Relaxed surfaces of TiGeCaSrO6 (R3)

Miller indices refer to the conventional cell with roughly a = 5.4 Å, c = 13.2 Å. A slab's termination, or an adsorbate's site, needn't be the most stable one. Unless it was free, the lattice is the bulk crystal's, which may come from another functional.

A (01-15) slab (5 Ca, 5 Ge, 30 O, 5 Sr and 5 Ti atoms), relaxed in r2SCAN with the first 16 atoms held:
50
Lattice="5.4066 0 0 2.7033 8.9561 0 0 0 26.8066" pbc="T T F"
Ge 2.703 8.911 11.625
O 1.195 1.35 12.069
Sr 2.703 5.65 12.195
O 5.229 5.628 12.214
O 3.945 0.948 12.295
Ti 2.703 2.394 12.776
O 1.417 3.759 13.267
O 2.97 8.1 13.311
O 4.168 3.491 13.418
Ca 5.407 8.098 13.362
Ge 5.407 4.831 13.922
O 6.602 6.226 14.366
O 2.525 1.549 14.511
Sr 5.407 1.57 14.493
O 3.945 5.824 14.593
Ti 2.703 7.271 15.073
O 0.194 0.431 7.376
Ti 5.383 1.84 8.343
O 3.928 2.978 8.468
O 5.742 7.452 8.782
Ca 2.683 7.561 8.792
O 1.458 2.769 8.874
Ge 2.735 4.007 9.41
O 3.793 5.481 9.555
Sr 2.682 0.766 9.908
O 5.175 0.866 9.929
O 6.689 5.039 9.98
Ti 5.44 6.503 10.229
O 4.064 7.877 10.88
O 3.046 3.23 11.025
O 6.854 7.605 11.144
Ca 5.448 3.359 11.183
Ca 2.658 3.95 15.528
O 5.678 4.086 15.648
O 6.835 8.629 15.612
O 4.145 8.353 15.751
Ge 2.696 0.735 16.264
O 3.869 2.225 16.669
O 1.264 1.827 16.839
O 2.502 6.314 16.773
Sr 5.388 6.417 16.782
Ti 5.376 3.065 17.539
O 5.611 8.941 17.928
Ca 8.01 8.782 17.965
O 4.173 4.564 18.122
O 1.495 4.243 18.317
Ge 2.711 5.519 18.388
O 5.221 2.003 18.994
Sr 2.689 2.141 19.04
O 2.747 6.91 19.357

A (01-18) slab (7 Ca, 7 Ge, 42 O, 7 Sr and 7 Ti atoms), relaxed in r2SCAN with the first 26 atoms held:
70
Lattice="5.4066 0 0 0 13.2368 0 0 0 26.1797" pbc="T T F"
Sr 2.703 3.297 11.534
O 5.229 3.273 11.549
Ge 2.703 6.607 11.539
O 0.267 9.933 11.504
Ti 2.703 13.227 11.541
Ca 2.703 9.922 11.553
O 3.898 7.904 12.218
O 1.417 1.249 12.261
O 4.168 0.958 12.364
O 1.242 7.469 12.371
Ge 0 2.191 13.093
Ca 0 5.505 13.108
O 2.97 5.516 13.058
Ti 0 8.81 13.095
Sr 0 12.117 13.089
O 2.525 12.093 13.104
O 1.195 3.488 13.772
O 4.12 10.069 13.816
O 3.945 3.052 13.926
O 1.465 9.778 13.918
O 0.267 1.1 14.613
Ti 2.703 4.393 14.65
Sr 2.703 7.7 14.643
Ge 2.703 11.011 14.648
Ca 2.703 1.089 14.663
O 5.229 7.676 14.658
O 2.625 1.366 7.195
O 2.836 7.767 7.354
Sr 2.736 12.434 8.225
O 0.321 5.666 8.511
Ca 2.643 5.782 8.468
Ge 2.625 2.346 8.557
Ti 2.727 8.956 8.592
O 5.225 12.442 8.578
O 3.696 3.7 8.936
O 1.403 10.177 8.988
O 4.218 9.844 9.15
O 1.08 2.965 9.189
Ti 5.398 4.505 9.794
Ge 0 11.175 9.827
O 3.007 1.165 9.917
O 2.511 7.778 10.011
Sr 5.401 7.752 10.032
Ca 5.389 1.049 10.134
O 4.102 5.739 10.666
O 1.268 12.296 10.706
O 1.485 5.387 10.804
O 3.955 11.895 10.846
O 3.908 12.276 15.349
O 1.465 5.665 15.384
O 4.17 5.32 15.475
O 1.303 11.868 15.5
Ca 5.387 9.929 16.002
O 2.509 3.178 16.215
Sr 5.392 3.248 16.168
O 2.978 9.892 16.221
Ge 5.384 6.497 16.365
Ti 5.389 13.044 16.372
O 1.011 7.994 16.966
O 4.142 1.165 17.092
O 3.819 7.295 17.172
O 1.483 0.84 17.288
Ge 2.711 2.053 17.629
Ti 2.62 8.649 17.586
O 5.227 11.783 17.605
O 0.324 5.324 17.663
Ca 2.598 5.168 17.774
Sr 2.716 11.881 17.919
O 2.798 3.171 18.885
O 2.604 9.69 18.936
